Relaxed surfaces of HgCdO2 (Pmma)

Miller indices refer to the conventional cell with roughly a = 6.7 Å, b = 4.9 Å, c = 3.4 Å. A slab's termination, or an adsorbate's site, needn't be the most stable one. Unless it was free, the lattice is the bulk crystal's, which may come from another functional.

A (010) slab (6 Cd, 6 Hg and 12 O atoms), relaxed in r2SCAN+rVV10 with the first 8 atoms held:
24
Lattice="3.3362 0 0 0 6.6767 0 0 0 26.6849" pbc="T T F"
O 0 0 12.112
Cd 1.679 1.669 12.112
O 0 3.338 12.112
Cd 1.657 5.008 12.112
Hg 0 0 14.573
O 1.922 1.669 14.573
Hg 0 3.338 14.573
O 1.414 5.008 14.573
O 0.392 3.163 7.045
O 2.945 6.502 7.045
Cd 1.955 1.716 7.109
Cd 1.381 5.054 7.109
Hg 3.332 0.009 9.606
O 2.009 1.682 9.636
Hg 0.004 3.347 9.606
O 1.327 5.021 9.636
Cd 1.689 1.667 17.019
O 0.006 3.335 17.04
Cd 1.647 5.006 17.019
O 3.331 6.673 17.04
O 2.141 1.662 19.509
O 1.195 5.001 19.509
Hg 0.001 3.331 19.577
Hg 3.335 6.669 19.577

A (101) slab (16 Cd, 16 Hg and 32 O atoms), relaxed in r2SCAN+rVV10 with the first 24 atoms held:
64
Lattice="7.4638 0 0 0 9.8439 0 0 0 26.3174" pbc="T T F"
O 3.62 0 11.148
O 3.62 4.922 11.148
Hg 1.495 0 11.667
O 1.495 2.461 11.667
Hg 1.495 4.922 11.667
O 1.495 7.383 11.667
O 6.834 0 12.185
O 6.834 4.922 12.185
Cd 6.725 2.461 12.403
Cd 6.725 7.383 12.403
Hg 4.481 0 13.159
O 4.481 2.461 13.159
Hg 4.481 4.922 13.159
O 4.481 7.383 13.159
Cd 2.238 2.461 13.914
Cd 2.238 7.383 13.914
O 2.129 0 14.132
O 2.129 4.922 14.132
Hg 0.004 0 14.651
O 0.004 2.461 14.651
Hg 0.004 4.922 14.651
O 0.004 7.383 14.651
O 5.343 0 15.169
O 5.343 4.922 15.169
Hg 7.458 9.839 7.407
O 7.321 2.008 7.509
O 7.298 7.823 7.515
O 4.914 4.83 7.946
Cd 5.216 2.425 8.082
Cd 5.203 7.462 8.103
O 5.183 0.019 8.355
Hg 2.966 4.892 8.441
Hg 2.869 9.842 8.708
O 2.997 2.086 8.831
O 3.02 7.746 8.814
O 1.064 4.924 9.134
Cd 0.802 2.685 9.361
Cd 0.81 7.151 9.355
Hg 5.934 4.924 10.045
Hg 6.014 0.013 10.236
O 5.98 2.641 10.256
O 5.973 7.198 10.252
Cd 3.726 2.473 10.979
Cd 3.724 7.369 10.984
Cd 5.239 2.447 15.333
Cd 5.237 7.395 15.338
O 2.989 2.276 16.065
Hg 2.949 4.935 16.081
O 2.983 7.563 16.061
Hg 3.029 0.002 16.272
Cd 0.689 2.229 16.963
Cd 0.697 7.607 16.957
O 0.435 0.002 17.183
O 5.942 2.824 17.503
O 5.966 7.008 17.486
Hg 6.094 4.92 17.609
Hg 5.997 9.813 17.876
O 3.78 4.941 17.963
Cd 3.76 2.54 18.215
Cd 3.747 7.347 18.235
O 4.049 9.751 18.371
O 1.665 2.901 18.802
O 1.642 6.93 18.809
Hg 1.505 4.917 18.911

A (111) slab (10 Cd, 10 Hg and 20 O atoms), relaxed in r2SCAN+rVV10 with the first 16 atoms held:
40
Lattice="5.9461 0 0 1.8718 7.2253 0 0 0 27.5829" pbc="T T F"
O 2.037 2.557 11.461
Hg 5.946 6.17 11.461
Cd 1.107 0.49 12.091
O 4.867 4.019 12.294
Hg 4.074 2.029 12.737
O 2.037 5.642 12.737
O 3.281 0.04 13.181
Cd 1.095 3.568 13.383
O 6.111 1.502 14.013
Hg 4.074 5.114 14.013
Cd 7.053 6.66 14.643
O 2.996 2.964 14.846
Hg 2.202 0.974 15.289
O 6.111 4.587 15.289
O 3.281 6.209 15.733
Cd 5.169 2.513 15.935
O 3.043 5.847 7.266
Hg 2.177 3.979 7.579
O 1.476 2.164 8.125
Cd 4.829 5.527 8.545
Hg 2.034 7.123 8.598
O 3.979 3.623 9.283
Cd 3.041 1.573 9.579
O 6.697 5.135 9.65
Hg 6.06 2.954 10.009
O 5.125 0.887 10.148
O 3.917 6.784 10.249
Cd 2.927 4.653 10.903
O 4.227 0.519 16.522
Hg 2.226 4.054 16.515
Cd 5.265 5.642 17.143
O 1.142 1.825 17.286
Hg 2.18 7.191 17.833
O 1.453 5.209 18.129
O 4.546 3.261 18.16
Cd 3.095 1.409 18.541
O 4.336 6.482 18.927
Hg 6.307 3.126 19.238
Cd 3.303 4.692 19.506
O 2.223 2.916 20.035
